Relaxed structures from a DFT study of interstitial O in amorphous In-Ga-Zn oxide (In:Ga:Zn = 1:2:1)

They can include metastable forms and reference structures, such as a clean host or a free molecule. Learned potentials proposed many of the starting structures, and made any amorphous part.

A periodic cell (Ga36In18O100Zn18, charge -1, net moment 1 μB), relaxed in HSE06:
172
Lattice="12.8322 0 0 0 12.8322 0 0 0 12.8322" pbc="T T T"
Zn 7.518 1.465 0.093
Zn 2.12 2.308 0.067
O 6.754 8.021 0.157
O 11.819 9.079 0.301
O 9.451 6.965 0.479
O 8.759 10.125 0.464
O 10.622 12.426 0.565
O 4.525 0.122 0.701
O 12.382 6.309 0.741
O 5.831 10.342 0.686
O 7.715 12.483 0.721
O 4.29 8.048 0.831
Ga 10.075 2.766 0.864
O 6.317 2.692 0.999
O 4.26 5.268 1.045
O 1.465 3.682 1.141
O 2.895 10.738 1.147
O 1.574 7.759 1.205
In 12.454 0.116 1.363
O 1.645 0.631 1.378
O 11.713 2.161 1.435
Ga 7.343 9.381 1.382
O 7.23 5.483 1.631
Ga 4.586 11.332 1.602
Ga 9.233 11.682 1.565
Zn 5.029 1.566 1.98
In 5.541 6.779 1.994
Ga 2.216 9.279 2.053
Ga 11.806 9.434 2.084
Ga 0.024 3.389 2.213
Ga 7.224 3.751 2.217
Zn 3.105 4.22 2.243
O 8.92 2.933 2.323
Zn 8.789 6.534 2.28
In 0.283 6.55 2.699
O 7.326 8.025 2.716
O 10.581 10.706 2.664
O 3.627 2.48 2.813
O 8.825 0.125 2.942
O 0.619 9.864 2.86
O 7.552 10.577 2.938
Zn 2.132 1.317 3.144
O 12.123 4.768 3.135
O 11.478 7.91 3.065
O 2.02 5.379 3.432
O 4.731 11.112 3.423
O 12.372 12.787 3.435
O 3.209 8.709 3.505
O 5.935 0.74 3.679
Ga 7.305 12.261 3.739
Ga 9.334 1.643 3.82
O 0.628 2.497 3.829
O 6.366 3.668 3.833
O 9.54 6.045 3.948
O 4.867 6.23 3.852
Ga 7.553 9.169 4.194
Ga 11.26 11.493 4.213
Zn 3.004 6.857 4.364
O 10.744 2.599 4.467
Ga 10.373 7.59 4.493
Zn 10.693 4.585 4.563
Ga 4.348 9.571 4.636
Ga 12.089 1.341 4.671
O 2.401 0.38 4.808
Zn 0.56 9.303 4.805
O 0.863 7.366 4.892
In 4.336 12.621 4.883
In 1.19 4.216 4.996
Ga 5.764 5.071 4.993
O 9.108 8.838 5.01
O 10.383 0.048 5.054
Ga 6.308 2.153 5.065
O 8.098 1.665 5.169
O 6.074 9.1 5.281
O 11.802 10.305 5.457
O 7.483 11.695 5.459
O 4.361 4.144 5.839
O 12.353 4.987 5.953
O 3.8 8.035 6.019
O 4.109 10.833 5.972
O 6.537 6.347 6.128
O 5.129 1.138 6.25
O 11.114 7.524 6.155
O 12.704 0.919 6.346
O 6.632 3.562 6.305
O 2.485 5.505 6.316
Ga 1.714 0.984 6.437
O 1.946 2.83 6.487
O 9.46 4.453 6.521
Ga 12.751 6.77 6.484
O 1.326 9.859 6.597
In 9.171 12.293 6.592
Zn 8.734 2.71 6.708
Ga 5.513 7.727 6.768
Zn 9.725 8.819 6.92
Zn 6.734 10.558 6.87
Zn 8.127 5.746 7.106
Ga 2.773 10.727 7.215
Ga 3.036 4.039 7.339
Ga 2.742 7.123 7.264
Zn 11.115 4.51 7.465
O 2.463 12.519 7.526
In 12.458 10.431 7.584
O 8.667 10.469 7.588
O 9.25 1.153 7.824
O 1.072 7.203 7.948
Ga 6.035 3.572 8.021
O 10.963 11.869 7.962
Ga 5.241 0.607 8.058
O 8.726 7.407 8.051
O 6.25 8.912 8.059
O 4.311 6.875 8.24
O 5.99 11.79 8.198
In 11.644 0.93 8.31
O 11.657 3.007 8.507
O 11.084 9.133 8.499
O 6.511 1.874 8.571
O 4.319 3.643 8.562
O 7.096 4.899 8.643
O 11.676 5.989 8.557
O 3.318 9.946 8.81
O 0.867 1.36 8.945
O 1.881 4.368 9.007
Zn 5.181 10.384 9.224
Ga 0.56 3.092 9.268
Ga 7.551 8.239 9.255
In 9.803 10.647 9.359
O 4.068 0.687 9.467
In 10.371 7.307 9.485
O 0.574 11.235 9.455
In 8.09 1.187 9.667
In 2.125 12.715 9.683
O 8.957 3.053 9.897
In 0.445 5.938 9.87
Ga 4.764 6.946 9.997
Ga 7.989 4.562 10.171
Zn 3.47 4.021 10.276
O 6.529 7.228 10.37
O 8.963 8.902 10.362
O 11.2 1.027 10.464
Ga 2.594 9.631 10.522
O 9.163 5.917 10.615
O 8.78 12.218 10.55
In 10.826 3.087 10.776
O 12.726 3.957 10.758
O 6.068 10.102 10.907
O 3.93 8.375 11.017
O 4.168 5.633 11.092
O 10.932 10.883 11.122
O 11.627 7.041 11.19
O 0.952 9.175 11.242
Ga 12.766 10.727 11.155
O 2.961 11.293 11.217
O 6.572 0.743 11.271
In 4.514 1.007 11.467
O 1.473 6.619 11.483
Ga 10.28 12.806 11.642
O 2.353 0.855 11.667
O 6.988 4.597 11.711
O 3.921 2.971 11.867
In 7.135 11.529 11.875
In 7.765 6.483 12.142
Zn 10.097 9.251 12.213
O 9.382 1.722 12.336
Ga 5.279 8.961 12.269
Ga 0.242 7.736 12.465
Zn 5.307 4.176 12.56
O 10.424 4.2 12.584
Ga 10.877 5.992 12.62
O 0.412 11.764 12.592
In 3.095 6.621 12.706
Ga 2.219 12.139 12.829

A periodic cell (Ga36In18O100Zn18, charge -2), relaxed in r2SCAN:
172
Lattice="12.8322 0 0 0 12.8322 0 0 0 12.8322" pbc="T T T"
Zn 2.068 2.345 0.022
Ga 2.201 12.154 0.023
Zn 7.5 1.515 0.107
O 6.637 8.035 0.239
O 11.814 9.092 0.292
O 9.444 7.126 0.43
O 8.694 10.164 0.416
O 10.588 12.418 0.585
O 4.506 0.164 0.732
O 12.296 6.294 0.742
O 5.803 10.4 0.727
Ga 10.077 2.774 0.81
O 7.701 12.553 0.765
O 4.156 8.175 0.886
O 6.304 2.761 1.006
O 4.287 5.327 1.02
O 1.423 3.713 1.106
O 1.531 7.73 1.218
O 2.888 10.774 1.183
In 12.425 0.105 1.382
O 1.614 0.649 1.384
O 11.691 2.164 1.426
Ga 7.311 9.468 1.425
O 7.265 5.625 1.559
Ga 9.184 11.705 1.619
Ga 4.569 11.392 1.664
Zn 5.038 1.61 1.995
In 5.537 6.905 1.959
Ga 2.267 9.244 2.024
Ga 7.243 3.886 2.137
Ga 11.832 9.457 2.076
Ga 0.004 3.388 2.214
Zn 3.083 4.266 2.179
O 8.933 3.049 2.251
Zn 8.798 6.691 2.281
O 3.58 2.523 2.722
In 0.247 6.541 2.689
O 10.567 10.692 2.669
O 7.349 8.171 2.78
O 0.65 9.857 2.842
O 8.926 0.234 2.946
O 7.617 10.771 2.901
Zn 2.134 1.323 3.141
O 11.467 7.932 3.052
O 12.095 4.751 3.178
O 1.994 5.373 3.387
O 4.728 11.082 3.468
O 12.365 12.758 3.454
O 3.153 8.719 3.565
O 5.871 0.816 3.7
Ga 9.237 1.851 3.73
O 0.588 2.463 3.816
O 4.818 6.311 3.786
Ga 7.393 12.513 3.845
O 6.686 3.841 3.863
O 9.521 6.107 3.928
Ga 7.599 9.435 4.244
Ga 11.262 11.449 4.232
Zn 2.945 6.845 4.378
O 10.688 2.61 4.509
Ga 10.367 7.646 4.491
Zn 10.654 4.634 4.616
Ga 12.006 1.304 4.681
Ga 4.352 9.539 4.68
O 2.424 0.344 4.778
Ga 5.71 5.117 4.84
Zn 0.631 9.284 4.778
O 0.856 7.33 4.894
In 4.377 12.616 4.92
O 7.985 1.554 5.048
In 1.166 4.2 4.97
O 9.146 8.934 5.025
O 10.431 12.81 5.137
Ga 6.188 2.356 5.167
O 6.103 9.087 5.298
O 4.675 3.668 5.391
O 11.851 10.242 5.446
O 7.535 11.543 5.41
O 12.378 4.969 5.985
O 3.805 8.025 6.043
O 4.179 10.817 6.039
O 6.45 6.238 6.141
O 2.696 5.437 6.174
O 11.093 7.495 6.16
O 12.706 0.952 6.346
O 5.164 1.09 6.344
Ga 1.718 0.952 6.402
O 2.027 2.788 6.399
O 9.536 4.436 6.444
O 6.988 3.432 6.52
Ga 12.739 6.759 6.497
Zn 8.781 2.633 6.644
O 1.36 9.808 6.591
In 9.188 12.206 6.626
Ga 3.471 3.845 6.779
Ga 5.522 7.701 6.769
Zn 9.702 8.773 6.938
Zn 6.689 10.538 6.899
Zn 8.095 5.615 7.056
Ga 2.79 10.692 7.226
Ga 2.784 6.969 7.257
Zn 11.128 4.47 7.48
O 2.409 12.476 7.519
O 8.636 10.405 7.628
In 12.475 10.384 7.577
O 9.243 1.112 7.812
O 1.11 7.133 7.918
O 8.702 7.333 8.021
O 10.971 11.819 7.982
Ga 5.26 0.591 8.129
Ga 6.142 3.561 8.107
O 6.236 8.888 8.078
In 11.649 0.905 8.298
O 4.347 6.852 8.252
O 6.068 11.788 8.267
O 4.348 3.7 8.361
O 11.667 2.987 8.535
O 11.082 9.093 8.495
O 11.674 5.964 8.555
O 7.08 4.987 8.728
O 6.43 1.88 8.797
O 3.336 9.959 8.844
O 0.865 1.338 8.951
O 1.827 4.406 9.083
Ga 7.554 8.191 9.235
Ga 0.591 3.076 9.306
Zn 5.189 10.393 9.258
In 9.798 10.602 9.391
O 4.038 0.63 9.486
In 10.363 7.278 9.474
O 0.57 11.167 9.483
In 8.114 1.168 9.697
In 2.098 12.678 9.697
O 8.962 3.069 9.836
In 0.454 5.884 9.879
Ga 4.779 6.943 10.007
Zn 3.449 4.039 10.107
Ga 8.019 4.573 10.217
O 11.169 0.966 10.445
O 6.529 7.257 10.422
O 8.944 8.854 10.364
Ga 2.575 9.627 10.534
O 8.762 12.182 10.566
O 9.18 5.933 10.689
In 10.817 3.044 10.762
O 12.706 3.883 10.831
O 3.9 8.345 11.047
O 6.017 10.121 10.958
O 4.177 5.604 11.066
O 11.627 7.054 11.177
Ga 12.738 10.676 11.199
O 10.909 10.841 11.157
O 6.565 0.744 11.322
O 0.953 9.144 11.277
O 2.951 11.279 11.256
In 4.503 1.024 11.479
O 1.442 6.586 11.515
Ga 10.281 12.739 11.648
O 2.331 0.861 11.68
O 7 4.584 11.746
O 3.894 3.007 11.759
In 7.129 11.542 11.927
In 7.707 6.517 12.181
O 9.368 1.725 12.291
Ga 5.199 9.034 12.314
Zn 10.029 9.123 12.293
Zn 5.25 4.216 12.469
Ga 0.213 7.708 12.48
O 10.344 4.229 12.555
Ga 10.809 6.011 12.565
O 0.394 11.758 12.601
In 3.086 6.646 12.683

A periodic cell (Ga36In18O100Zn18, charge -2), relaxed in HSE06:
172
Lattice="12.8322 0 0 0 12.8322 0 0 0 12.8322" pbc="T T T"
Ga 2.19 12.145 0.019
Zn 7.506 1.5 0.109
Zn 2.09 2.321 0.061
O 6.665 8.039 0.226
O 11.814 9.096 0.31
O 9.443 7.099 0.441
O 8.707 10.155 0.44
O 10.591 12.423 0.584
O 4.523 0.152 0.732
O 5.801 10.383 0.731
Ga 10.085 2.781 0.813
O 12.31 6.308 0.752
O 4.188 8.134 0.845
O 7.71 12.532 0.757
O 6.316 2.751 1.012
O 4.266 5.324 1.002
O 1.411 3.705 1.109
O 1.533 7.753 1.222
O 2.884 10.767 1.178
In 12.419 0.115 1.382
O 1.602 0.636 1.385
O 11.694 2.169 1.429
Ga 7.31 9.465 1.424
O 7.25 5.61 1.568
Ga 9.192 11.701 1.614
Ga 4.566 11.381 1.657
In 5.531 6.881 1.936
Zn 5.053 1.597 2.002
Ga 2.235 9.267 2.043
Ga 7.245 3.873 2.142
Ga 11.826 9.457 2.09
O 8.931 3.031 2.245
Ga 0.003 3.389 2.223
Zn 3.069 4.27 2.173
Zn 8.776 6.674 2.286
O 3.57 2.513 2.671
In 0.251 6.541 2.691
O 10.569 10.699 2.675
O 7.337 8.155 2.766
O 0.636 9.881 2.857
O 7.603 10.745 2.928
O 8.912 0.215 2.951
Zn 2.13 1.33 3.139
O 11.484 7.937 3.07
O 12.097 4.759 3.171
O 1.985 5.371 3.395
O 12.352 12.772 3.449
O 3.176 8.722 3.538
O 4.714 11.095 3.464
O 5.88 0.804 3.715
Ga 9.236 1.835 3.724
O 0.589 2.475 3.825
O 4.827 6.291 3.762
Ga 7.388 12.483 3.849
O 6.691 3.833 3.864
O 9.538 6.107 3.923
Ga 7.589 9.38 4.231
Ga 11.259 11.462 4.232
Zn 2.961 6.85 4.36
O 10.689 2.603 4.487
Ga 10.373 7.639 4.495
Zn 10.657 4.625 4.613
Ga 12.006 1.31 4.686
Ga 4.347 9.55 4.67
O 2.44 0.354 4.773
Ga 5.717 5.112 4.831
Zn 0.608 9.3 4.794
O 0.87 7.349 4.871
In 4.382 12.614 4.925
O 7.997 1.575 5.049
In 1.173 4.202 4.976
O 9.129 8.902 5.027
O 10.433 12.819 5.141
Ga 6.201 2.348 5.171
O 6.095 9.097 5.293
O 4.689 3.66 5.38
O 7.543 11.584 5.44
O 11.833 10.263 5.456
O 12.395 4.983 5.979
O 3.806 8.01 6.026
O 4.136 10.819 6.019
O 6.448 6.24 6.128
O 2.704 5.421 6.17
O 11.119 7.503 6.154
O 12.711 0.962 6.349
O 5.159 1.085 6.347
Ga 1.72 0.953 6.385
O 2.035 2.786 6.387
O 6.984 3.425 6.528
O 9.549 4.434 6.457
Ga 12.769 6.772 6.462
Zn 8.783 2.637 6.64
O 1.334 9.838 6.605
In 9.198 12.225 6.632
Ga 3.485 3.831 6.759
Ga 5.519 7.701 6.76
Zn 9.71 8.77 6.94
Zn 6.723 10.536 6.905
Zn 8.089 5.607 7.059
Ga 2.792 6.954 7.244
Ga 2.774 10.708 7.231
Zn 11.151 4.492 7.483
O 2.404 12.494 7.521
O 8.663 10.423 7.626
In 12.46 10.395 7.589
O 9.23 1.112 7.822
O 1.116 7.12 7.888
O 8.717 7.328 8.024
O 10.977 11.836 7.994
Ga 5.258 0.577 8.13
Ga 6.138 3.543 8.11
O 6.254 8.88 8.065
O 4.349 6.867 8.243
In 11.664 0.907 8.315
O 4.346 3.696 8.347
O 6.046 11.772 8.253
O 11.665 2.982 8.528
O 11.081 9.102 8.501
O 11.672 5.958 8.605
O 7.076 4.967 8.727
O 6.427 1.864 8.8
O 3.324 9.97 8.841
O 0.852 1.337 8.996
O 1.806 4.401 9.119
Ga 7.564 8.179 9.228
Ga 0.572 3.075 9.323
Zn 5.188 10.377 9.254
In 9.801 10.608 9.392
O 4.045 0.606 9.496
In 10.368 7.285 9.486
O 0.566 11.187 9.479
In 8.114 1.17 9.694
In 2.102 12.684 9.7
O 8.944 3.066 9.869
In 0.442 5.868 9.909
Ga 4.777 6.952 9.997
Zn 3.455 4.041 10.099
Ga 8.008 4.58 10.221
O 8.947 8.863 10.35
O 11.152 0.979 10.449
O 6.524 7.269 10.413
Ga 2.57 9.627 10.531
O 8.76 12.189 10.568
O 9.159 5.947 10.673
In 10.799 3.046 10.766
O 12.673 3.884 10.833
O 4.161 5.619 11.049
O 3.907 8.362 11.026
O 6.014 10.139 10.965
O 11.612 7.063 11.2
Ga 12.742 10.695 11.188
O 10.911 10.851 11.151
O 6.563 0.736 11.323
O 0.942 9.156 11.267
O 2.924 11.278 11.251
In 4.507 1.02 11.479
O 1.434 6.606 11.518
Ga 10.275 12.748 11.65
O 2.351 0.853 11.694
O 3.917 2.997 11.741
O 6.99 4.616 11.745
In 7.125 11.548 11.923
In 7.72 6.527 12.172
O 9.373 1.728 12.306
Ga 5.221 9.019 12.301
Zn 10.04 9.139 12.293
Zn 5.248 4.215 12.468
Ga 0.212 7.725 12.488
O 10.351 4.234 12.558
Ga 10.822 6.013 12.59
O 0.383 11.767 12.601
In 3.086 6.649 12.665
